Relaxed structures from a DFT study of the etch step (*Si)2SiBr2 + HBr(g) → (*Si)SiBr3 + *SiH (HBr breaking the Si-Si back bond; once the site has reacted with 1 HBr) on Si(111), with one Br on each top Si atom

They can include metastable forms and reference structures, such as a clean host or a free molecule. Learned potentials proposed many of the starting structures, and made any amorphous part.

A slab (Br9H9Si54), relaxed in r2SCAN+rVV10 with the first 27 atoms held:
72
Lattice="11.531 0 0 -5.7655 9.9861 0 0 0 25" pbc="T T F"
H 1.922 1.11 6
H 5.765 1.11 6
H 9.609 1.11 6
H 0 4.438 6
H 3.844 4.438 6
H 7.687 4.438 6
H -1.922 7.767 6
H 1.922 7.767 6
H 5.766 7.767 6
Si 1.922 1.11 7.496
Si 5.765 1.11 7.496
Si 9.609 1.11 7.496
Si 0 4.438 7.496
Si 3.844 4.438 7.496
Si 7.687 4.438 7.496
Si -1.922 7.767 7.496
Si 1.922 7.767 7.496
Si 5.766 7.767 7.496
Si 0 0 8.28
Si 3.844 0 8.28
Si 7.687 0 8.28
Si -1.922 3.329 8.28
Si 1.922 3.329 8.28
Si 5.766 3.329 8.28
Si -3.844 6.657 8.28
Si 0 6.657 8.28
Si 3.844 6.657 8.28
Si 0.001 -0.001 10.628
Si 3.845 -0.001 10.629
Si 7.688 0 10.63
Si -1.921 3.328 10.629
Si 1.923 3.327 10.629
Si 5.767 3.329 10.628
Si -3.843 6.657 10.629
Si 0.001 6.656 10.628
Si 3.844 6.658 10.629
Si 0.002 2.219 11.415
Si 3.846 2.219 11.415
Si 7.688 2.219 11.416
Si -1.92 5.546 11.416
Si 1.924 5.547 11.415
Si 5.766 5.547 11.416
Si -3.843 8.876 11.416
Si 0.002 8.875 11.415
Si 3.846 8.877 11.415
Si 0.002 2.217 13.77
Si 3.846 2.22 13.771
Si 7.688 2.219 13.773
Si -1.921 5.547 13.772
Si 1.924 5.548 13.77
Si 5.766 5.549 13.772
Si -3.843 8.876 13.771
Si 0.002 8.877 13.772
Si 3.844 8.876 13.771
Si 1.925 1.11 14.539
Si 5.766 1.109 14.541
Si 9.61 1.109 14.538
Si 0.002 4.437 14.537
Si 3.846 4.438 14.54
Si 7.689 4.439 14.541
Si -1.92 7.767 14.539
Si 1.923 7.766 14.54
Si 5.767 7.767 14.54
Br 1.926 1.108 16.764
Br 5.771 1.105 16.767
Br 9.614 1.108 16.764
Br 0.002 4.436 16.762
Br 3.846 4.434 16.765
Br 7.689 4.438 16.767
Br -1.918 7.767 16.765
Br 1.929 7.764 16.765
Br 5.769 7.763 16.765

A slab (Br10H10Si54), relaxed in r2SCAN+rVV10 with the first 27 atoms held:
74
Lattice="11.531 0 0 -5.7655 9.9861 0 0 0 25" pbc="T T F"
H 1.922 1.11 6
H 5.765 1.11 6
H 9.609 1.11 6
H 0 4.438 6
H 3.844 4.438 6
H 7.687 4.438 6
H -1.922 7.767 6
H 1.922 7.767 6
H 5.766 7.767 6
Si 1.922 1.11 7.496
Si 5.765 1.11 7.496
Si 9.609 1.11 7.496
Si 0 4.438 7.496
Si 3.844 4.438 7.496
Si 7.687 4.438 7.496
Si -1.922 7.767 7.496
Si 1.922 7.767 7.496
Si 5.766 7.767 7.496
Si 0 0 8.28
Si 3.844 0 8.28
Si 7.687 0 8.28
Si -1.922 3.329 8.28
Si 1.922 3.329 8.28
Si 5.766 3.329 8.28
Si -3.844 6.657 8.28
Si 0 6.657 8.28
Si 3.844 6.657 8.28
Si -0.007 0.015 10.629
Si 7.695 0.016 10.628
Si -1.922 3.343 10.623
Si 1.946 3.323 10.64
Si 5.741 3.322 10.64
Si 3.844 6.67 10.646
Si -1.923 9.926 10.567
Si 0.033 6.625 10.65
Si 7.654 6.623 10.651
Si 3.844 2.117 11.347
Si 0.001 2.242 11.408
Si 7.687 2.242 11.408
Si -1.921 5.554 11.428
Si -3.846 8.866 11.352
Si 0.002 8.868 11.352
Si 3.844 8.891 11.439
Si 1.973 5.533 11.505
Si 5.715 5.532 11.506
H 3.854 3.693 13.645
Si 3.849 2.191 13.685
Si -3.798 8.973 13.675
Si -0.039 8.969 13.675
Si -0.004 2.303 13.761
Si 7.696 2.302 13.762
Si -1.92 5.6 13.788
Si 3.846 8.951 13.805
Si 1.939 5.659 13.903
Si 5.755 5.665 13.904
Si 1.901 1.173 14.495
Si 5.795 1.166 14.496
Si 9.612 1.191 14.544
Si -1.92 7.833 14.506
Si 1.842 7.915 14.495
Si 5.852 7.921 14.498
Si 0.012 4.51 14.589
Si 7.68 4.509 14.589
Si 3.847 5.184 15.259
Br 3.855 3.272 16.35
Br 1.751 1.047 16.718
Br 5.942 1.041 16.72
Br -1.923 7.775 16.728
Br 1.428 8.055 16.662
Br 6.254 8.062 16.667
Br 9.611 1.123 16.77
Br 0.034 4.453 16.815
Br 7.658 4.453 16.816
Br 3.842 6.195 17.262

A slab (Br10H10Si54), relaxed in r2SCAN+rVV10 with the first 27 atoms held:
74
Lattice="11.531 0 0 -5.7655 9.9861 0 0 0 30" pbc="T T F"
H 1.922 1.11 6
H 5.765 1.11 6
H 9.609 1.11 6
H 0 4.438 6
H 3.844 4.438 6
H 7.687 4.438 6
H -1.922 7.767 6
H 1.922 7.767 6
H 5.766 7.767 6
Si 1.922 1.11 7.496
Si 5.765 1.11 7.496
Si 9.609 1.11 7.496
Si 0 4.438 7.496
Si 3.844 4.438 7.496
Si 7.687 4.438 7.496
Si -1.922 7.767 7.496
Si 1.922 7.767 7.496
Si 5.766 7.767 7.496
Si 0 0 8.28
Si 3.844 0 8.28
Si 7.687 0 8.28
Si -1.922 3.329 8.28
Si 1.922 3.329 8.28
Si 5.766 3.329 8.28
Si -3.844 6.657 8.28
Si 0 6.657 8.28
Si 3.844 6.657 8.28
Si -0.007 0.016 10.629
Si 7.694 0.016 10.628
Si -1.922 3.343 10.623
Si 1.945 3.323 10.64
Si 5.741 3.322 10.64
Si 3.844 6.671 10.646
Si -1.923 9.927 10.567
Si 0.033 6.626 10.65
Si 7.654 6.624 10.65
Si 3.843 2.118 11.347
Si 0.001 2.243 11.408
Si 7.687 2.243 11.408
Si -1.921 5.555 11.427
Si -3.846 8.867 11.353
Si 0.002 8.869 11.352
Si 3.844 8.891 11.439
Si 1.973 5.534 11.505
Si 5.715 5.533 11.506
H 3.859 3.693 13.647
Si 3.85 2.19 13.684
Si -3.798 8.975 13.676
Si -0.039 8.968 13.675
Si -0.005 2.303 13.762
Si 7.695 2.302 13.762
Si -1.921 5.6 13.788
Si 3.846 8.95 13.806
Si 1.939 5.658 13.903
Si 5.755 5.666 13.904
Si 1.901 1.175 14.496
Si 5.795 1.166 14.496
Si 9.612 1.191 14.544
Si -1.92 7.834 14.506
Si 1.842 7.914 14.496
Si 5.852 7.921 14.499
Si 0.011 4.51 14.589
Si 7.68 4.509 14.589
Si 3.847 5.183 15.258
Br 3.861 3.275 16.355
Br 5.944 1.041 16.72
Br 1.751 1.053 16.719
Br -1.925 7.776 16.729
Br 1.424 8.055 16.661
Br 6.256 8.066 16.668
Br 9.611 1.123 16.771
Br 0.034 4.454 16.816
Br 7.658 4.455 16.815
Br 3.843 6.202 17.257

A slab (Br11H11Si54), relaxed in r2SCAN+rVV10 with the first 27 atoms held:
76
Lattice="11.531 0 0 -5.7655 9.9861 0 0 0 30" pbc="T T F"
H 1.922 1.11 6
H 5.765 1.11 6
H 9.609 1.11 6
H 0 4.438 6
H 3.844 4.438 6
H 7.687 4.438 6
H -1.922 7.767 6
H 1.922 7.767 6
H 5.766 7.767 6
Si 1.922 1.11 7.496
Si 5.765 1.11 7.496
Si 9.609 1.11 7.496
Si 0 4.438 7.496
Si 3.844 4.438 7.496
Si 7.687 4.438 7.496
Si -1.922 7.767 7.496
Si 1.922 7.767 7.496
Si 5.766 7.767 7.496
Si 0 0 8.28
Si 3.844 0 8.28
Si 7.687 0 8.28
Si -1.922 3.329 8.28
Si 1.922 3.329 8.28
Si 5.766 3.329 8.28
Si -3.844 6.657 8.28
Si 0 6.657 8.28
Si 3.844 6.657 8.28
Si -0.006 0.016 10.628
Si 7.695 0.016 10.628
Si -1.921 3.342 10.623
Si 1.946 3.325 10.64
Si 5.741 3.32 10.639
Si 3.844 6.671 10.646
Si -1.924 9.925 10.567
Si 0.033 6.627 10.651
Si 7.653 6.621 10.651
Si 3.843 2.118 11.346
Si 0.003 2.243 11.409
Si 7.688 2.242 11.408
Si -1.92 5.554 11.427
Si -3.847 8.863 11.351
Si 0.002 8.87 11.354
Si 3.846 8.893 11.437
Si 1.973 5.536 11.506
Si 5.712 5.529 11.507
H 3.834 3.692 13.647
Si 3.843 2.187 13.683
Si -3.801 8.964 13.673
Si -0.043 8.976 13.677
Si -0.004 2.303 13.762
Si 7.695 2.302 13.76
Si -1.917 5.6 13.787
Si 3.848 8.954 13.802
Si 1.934 5.67 13.905
Si 5.755 5.658 13.907
Si 1.897 1.161 14.492
Si 5.792 1.174 14.502
Si 9.612 1.194 14.545
Si -1.918 7.832 14.507
Si 1.843 7.927 14.495
Si 5.848 7.913 14.498
Si 0.013 4.51 14.592
Si 7.685 4.508 14.589
Si 3.84 5.174 15.257
Br 3.788 3.261 16.345
Br 1.747 1.005 16.713
Br 5.933 1.072 16.724
Br -1.909 7.776 16.728
Br 6.244 8.023 16.67
Br 1.465 8.089 16.666
Br 9.613 1.132 16.771
Br 7.657 4.444 16.813
Br 0.035 4.456 16.817
Br 3.821 6.165 17.3
H 5.035 4.484 18.812
Br 5.549 3.686 19.884

A slab (Br11H11Si54), relaxed in r2SCAN+rVV10 with the first 27 atoms held:
76
Lattice="11.531 0 0 -5.7655 9.9861 0 0 0 30" pbc="T T F"
H 1.922 1.11 6
H 5.765 1.11 6
H 9.609 1.11 6
H 0 4.438 6
H 3.844 4.438 6
H 7.687 4.438 6
H -1.922 7.767 6
H 1.922 7.767 6
H 5.766 7.767 6
Si 1.922 1.11 7.496
Si 5.765 1.11 7.496
Si 9.609 1.11 7.496
Si 0 4.438 7.496
Si 3.844 4.438 7.496
Si 7.687 4.438 7.496
Si -1.922 7.767 7.496
Si 1.922 7.767 7.496
Si 5.766 7.767 7.496
Si 0 0 8.28
Si 3.844 0 8.28
Si 7.687 0 8.28
Si -1.922 3.329 8.28
Si 1.922 3.329 8.28
Si 5.766 3.329 8.28
Si -3.844 6.657 8.28
Si 0 6.657 8.28
Si 3.844 6.657 8.28
Si 0.006 0.01 10.628
Si 7.682 0.01 10.627
Si -1.921 3.329 10.632
Si 1.934 3.341 10.632
Si 5.754 3.343 10.634
Si 0.012 6.645 10.638
Si 7.679 6.642 10.642
Si 3.843 6.683 10.604
Si -1.925 9.974 10.626
Si 0.013 2.23 11.414
Si 3.844 2.204 11.411
Si 7.677 2.228 11.412
Si -1.917 5.545 11.429
Si 1.962 5.56 11.437
Si 5.722 5.564 11.443
Si -3.851 8.861 11.418
Si 0.001 8.866 11.407
Si 3.846 8.9 11.412
Si 3.846 2.025 13.752
Si 0.06 2.241 13.77
Si 7.635 2.233 13.766
Si -1.913 5.475 13.783
Si 5.377 5.545 13.782
Si 2.313 5.559 13.77
Si -3.862 8.771 13.775
Si 0.012 8.782 13.757
Si 3.841 8.998 13.77
H 3.836 3.368 14.383
Si 1.898 0.999 14.539
Si 5.792 1 14.542
Si 9.615 1.23 14.544
Si 0.228 4.461 14.526
Si 7.485 4.456 14.51
Si -1.918 7.687 14.544
Si 5.679 7.746 14.513
Si 1.991 7.76 14.493
Br 0.083 4.458 16.748
Br 7.661 4.459 16.724
Br 1.917 7.822 16.725
Br 1.971 1.135 16.76
Br 5.756 1.12 16.762
Br 9.621 1.163 16.771
Br -1.913 7.753 16.77
Br 5.795 7.825 16.786
Br 3.925 4.496 16.98
Si 4.172 6.072 18.621
Br 5.919 5.21 19.799
Br 3.021 2.592 20.237
H 1.788 1.96 20.547

A slab (Br11H11Si54), relaxed in r2SCAN+rVV10 with the first 27 atoms held:
76
Lattice="11.531 0 0 -5.7655 9.9861 0 0 0 30" pbc="T T F"
H 1.922 1.11 6
H 5.765 1.11 6
H 9.609 1.11 6
H 0 4.438 6
H 3.844 4.438 6
H 7.687 4.438 6
H -1.922 7.767 6
H 1.922 7.767 6
H 5.766 7.767 6
Si 1.922 1.11 7.496
Si 5.765 1.11 7.496
Si 9.609 1.11 7.496
Si 0 4.438 7.496
Si 3.844 4.438 7.496
Si 7.687 4.438 7.496
Si -1.922 7.767 7.496
Si 1.922 7.767 7.496
Si 5.766 7.767 7.496
Si 0 0 8.28
Si 3.844 0 8.28
Si 7.687 0 8.28
Si -1.922 3.329 8.28
Si 1.922 3.329 8.28
Si 5.766 3.329 8.28
Si -3.844 6.657 8.28
Si 0 6.657 8.28
Si 3.844 6.657 8.28
Si 7.69 0 10.63
Si -1.917 3.328 10.63
Si 1.924 3.329 10.626
Si 5.765 3.329 10.629
Si 0.029 6.647 10.637
Si 3.829 6.64 10.638
Si 7.687 6.644 10.635
Si -1.919 9.98 10.622
Si 5.763 9.957 10.617
Si 0.006 2.193 11.368
Si 3.843 2.212 11.399
Si 7.688 2.223 11.411
Si -1.9 5.548 11.427
Si 5.759 5.544 11.429
Si -3.839 8.866 11.409
Si 0 8.875 11.41
Si 3.843 8.865 11.412
Si 1.923 5.519 11.487
Si 0.009 2.248 13.718
Si 3.836 2.162 13.742
Si 7.683 2.251 13.767
Si 2.175 5.518 13.846
Si -1.913 5.593 13.82
Si 5.85 5.623 13.784
Si -3.848 8.893 13.765
Si 0.019 8.912 13.764
Si 3.839 8.91 13.766
Si 0.139 4.556 14.059
H 3.681 3.542 14.272
H 4.665 4.997 14.418
Si 1.914 1.112 14.493
Si 5.77 1.134 14.539
Si 9.612 1.156 14.515
Si -1.905 7.823 14.545
Si 1.913 7.762 14.478
Si 5.77 7.818 14.539
Si 7.718 4.46 14.558
Br 1.9 1.138 16.723
Br 9.639 1.176 16.745
Br 1.895 7.806 16.719
Br 5.726 1.192 16.769
Br 7.68 4.454 16.793
Br 5.728 7.744 16.769
Br -1.918 7.779 16.775
Br -0.016 4.462 17.405
Br 3.621 4.472 17.57
Si 1.764 4.469 18.727
Br 1.675 2.69 20.012
Br 1.664 6.242 20.016

A slab (Br11H11Si54), relaxed in r2SCAN+rVV10 with the first 27 atoms held:
76
Lattice="11.531 0 0 -5.7655 9.9861 0 0 0 30" pbc="T T F"
H 1.922 1.11 6
H 5.765 1.11 6
H 9.609 1.11 6
H 0 4.438 6
H 3.844 4.438 6
H 7.687 4.438 6
H -1.922 7.767 6
H 1.922 7.767 6
H 5.766 7.767 6
Si 1.922 1.11 7.496
Si 5.765 1.11 7.496
Si 9.609 1.11 7.496
Si 0 4.438 7.496
Si 3.844 4.438 7.496
Si 7.687 4.438 7.496
Si -1.922 7.767 7.496
Si 1.922 7.767 7.496
Si 5.766 7.767 7.496
Si 0 0 8.28
Si 3.844 0 8.28
Si 7.687 0 8.28
Si -1.922 3.329 8.28
Si 1.922 3.329 8.28
Si 5.766 3.329 8.28
Si -3.844 6.657 8.28
Si 0 6.657 8.28
Si 3.844 6.657 8.28
Si 0.002 0.006 10.628
Si 3.849 0.012 10.633
Si -1.917 3.329 10.629
Si 5.767 3.328 10.631
Si 1.923 3.355 10.631
Si -3.833 6.65 10.628
Si 0.022 6.647 10.627
Si 3.824 6.641 10.628
Si 1.916 9.983 10.628
Si 0.012 2.223 11.411
Si 3.838 2.233 11.42
Si 7.691 2.214 11.407
Si -1.906 5.549 11.414
Si 5.766 5.559 11.398
Si -3.844 8.872 11.407
Si -0.005 8.867 11.411
Si 3.852 8.866 11.388
Si 1.921 5.549 11.49
Si 3.864 2.124 13.769
Si 0.003 2.243 13.766
Si 7.671 2.2 13.761
Si 2.123 5.416 13.829
Si -1.906 5.505 13.768
Si 5.729 5.522 13.756
Si 0.026 8.829 13.766
Si -3.795 8.886 13.791
Si 3.79 8.885 13.753
H 4.239 5.222 14.108
Si 5.767 7.764 14.259
H 3.834 3.463 14.402
Si 5.78 1.046 14.534
Si 1.912 1.11 14.528
Si 9.615 1.123 14.52
Si 7.673 4.427 14.496
Si 0.086 4.479 14.499
Si 1.913 7.643 14.451
Si -1.896 7.72 14.535
Br 7.707 4.444 16.73
Br 0.058 4.455 16.746
Br 1.92 7.801 16.694
Br 9.627 1.099 16.757
Br 1.948 1.153 16.77
Br 5.748 1.17 16.767
Br -1.921 7.771 16.771
Br 5.854 7.894 17.006
Br 4.011 4.766 17.544
Si 4.981 6.443 18.526
Br 6.653 5.826 19.799
Br 3.614 7.604 19.779

A slab (Br11H11Si54), relaxed in r2SCAN+rVV10 with the first 27 atoms held:
76
Lattice="11.531 0 0 -5.7655 9.9861 0 0 0 30" pbc="T T F"
H 1.922 1.11 6
H 5.765 1.11 6
H 9.609 1.11 6
H 0 4.438 6
H 3.844 4.438 6
H 7.687 4.438 6
H -1.922 7.767 6
H 1.922 7.767 6
H 5.766 7.767 6
Si 1.922 1.11 7.496
Si 5.765 1.11 7.496
Si 9.609 1.11 7.496
Si 0 4.438 7.496
Si 3.844 4.438 7.496
Si 7.687 4.438 7.496
Si -1.922 7.767 7.496
Si 1.922 7.767 7.496
Si 5.766 7.767 7.496
Si 0 0 8.28
Si 3.844 0 8.28
Si 7.687 0 8.28
Si -1.922 3.329 8.28
Si 1.922 3.329 8.28
Si 5.766 3.329 8.28
Si -3.844 6.657 8.28
Si 0 6.657 8.28
Si 3.844 6.657 8.28
Si 0.002 0.006 10.627
Si 3.851 0.014 10.633
Si -1.916 3.328 10.629
Si 5.768 3.328 10.631
Si 1.923 3.357 10.631
Si 0.024 6.646 10.627
Si 3.82 6.64 10.63
Si -3.831 6.652 10.627
Si 1.917 9.981 10.628
Si 0.013 2.222 11.41
Si 3.838 2.236 11.421
Si 7.692 2.213 11.406
Si -1.905 5.549 11.412
Si 5.767 5.561 11.393
Si -3.843 8.874 11.405
Si -0.006 8.867 11.41
Si 3.853 8.865 11.389
Si 1.918 5.548 11.499
Si 3.866 2.117 13.771
Si 0.003 2.239 13.765
Si 7.675 2.19 13.759
Si 2.131 5.395 13.837
Si -1.901 5.504 13.766
Si 5.76 5.518 13.753
Si 0.028 8.823 13.764
Si -3.798 8.882 13.786
Si 3.785 8.873 13.754
H 4.314 5.176 14.142
Si 5.766 7.76 14.274
H 3.829 3.449 14.42
Si 1.909 7.625 14.445
Si 5.781 1.039 14.533
Si 1.912 1.106 14.525
Si 9.617 1.113 14.519
Si 7.689 4.415 14.497
Si 0.087 4.477 14.493
Si -1.897 7.719 14.532
Br 7.713 4.44 16.731
Br 0.059 4.457 16.741
Br 1.921 7.802 16.688
Br 9.627 1.101 16.756
Br 1.952 1.156 16.767
Br 5.748 1.171 16.766
Br -1.917 7.771 16.769
Br 5.872 7.906 16.97
Br 4.014 4.78 17.538
Si 4.989 6.459 18.505
Br 6.666 5.857 19.776
Br 3.637 7.643 19.75

A slab (Br11H11Si54), relaxed in r2SCAN+rVV10 with the first 27 atoms held:
76
Lattice="11.531 0 0 -5.7655 9.9861 0 0 0 30" pbc="T T F"
H 1.922 1.11 6
H 5.766 1.11 6
H 9.609 1.11 6
H 0 4.438 6
H 3.844 4.438 6
H 7.687 4.438 6
H -1.922 7.767 6
H 1.922 7.767 6
H 5.766 7.767 6
Si 1.922 1.11 7.496
Si 5.766 1.11 7.496
Si 9.609 1.11 7.496
Si 0 4.438 7.496
Si 3.844 4.438 7.496
Si 7.687 4.438 7.496
Si -1.922 7.767 7.496
Si 1.922 7.767 7.496
Si 5.766 7.767 7.496
Si 0 0 8.28
Si 3.844 0 8.28
Si 7.687 0 8.28
Si -1.922 3.329 8.28
Si 1.922 3.329 8.28
Si 5.766 3.329 8.28
Si -3.844 6.658 8.28
Si 0 6.658 8.28
Si 3.844 6.658 8.28
Si 3.833 0.016 10.637
Si 7.671 0.012 10.62
Si 1.92 3.333 10.629
Si 9.609 3.326 10.629
Si 5.761 3.351 10.637
Si 7.672 6.639 10.635
Si -0.004 6.664 10.62
Si 3.849 6.651 10.626
Si 5.767 9.981 10.63
Si 0.004 2.214 11.411
Si 3.842 2.237 11.434
Si 7.681 2.223 11.41
Si -1.914 5.548 11.409
Si 1.916 5.557 11.397
Si -3.848 8.856 11.423
Si -0.011 8.885 11.407
Si 3.829 8.877 11.375
Si 5.752 5.561 11.484
Si 1.892 5.593 13.738
Si 3.856 8.847 13.73
Si 3.828 2.102 13.789
Si 0.03 2.191 13.767
Si 7.717 2.211 13.764
Si 5.606 5.292 13.837
Si -1.867 5.508 13.763
Si -3.832 8.797 13.813
Si -0.004 8.898 13.763
Si 5.769 7.542 14.104
H 3.214 5.105 14.234
Si 1.908 1.019 14.544
Si 5.792 1.109 14.541
Si 9.64 1.082 14.516
H 3.742 3.411 14.471
Si 0.053 4.409 14.541
Si 7.707 4.457 14.462
Si -1.881 7.719 14.542
Si 1.903 7.787 14.482
Br 9.645 1.07 16.748
Br 7.755 4.448 16.704
Br 1.947 7.784 16.714
Br 1.942 1.099 16.78
Br 5.763 1.172 16.773
Br 0.115 4.428 16.771
Br -1.895 7.759 16.774
Br 5.817 7.806 17.209
Br 4.014 4.661 17.581
Si 4.968 6.316 18.637
Br 6.599 5.603 19.918
Br 3.529 7.365 19.919
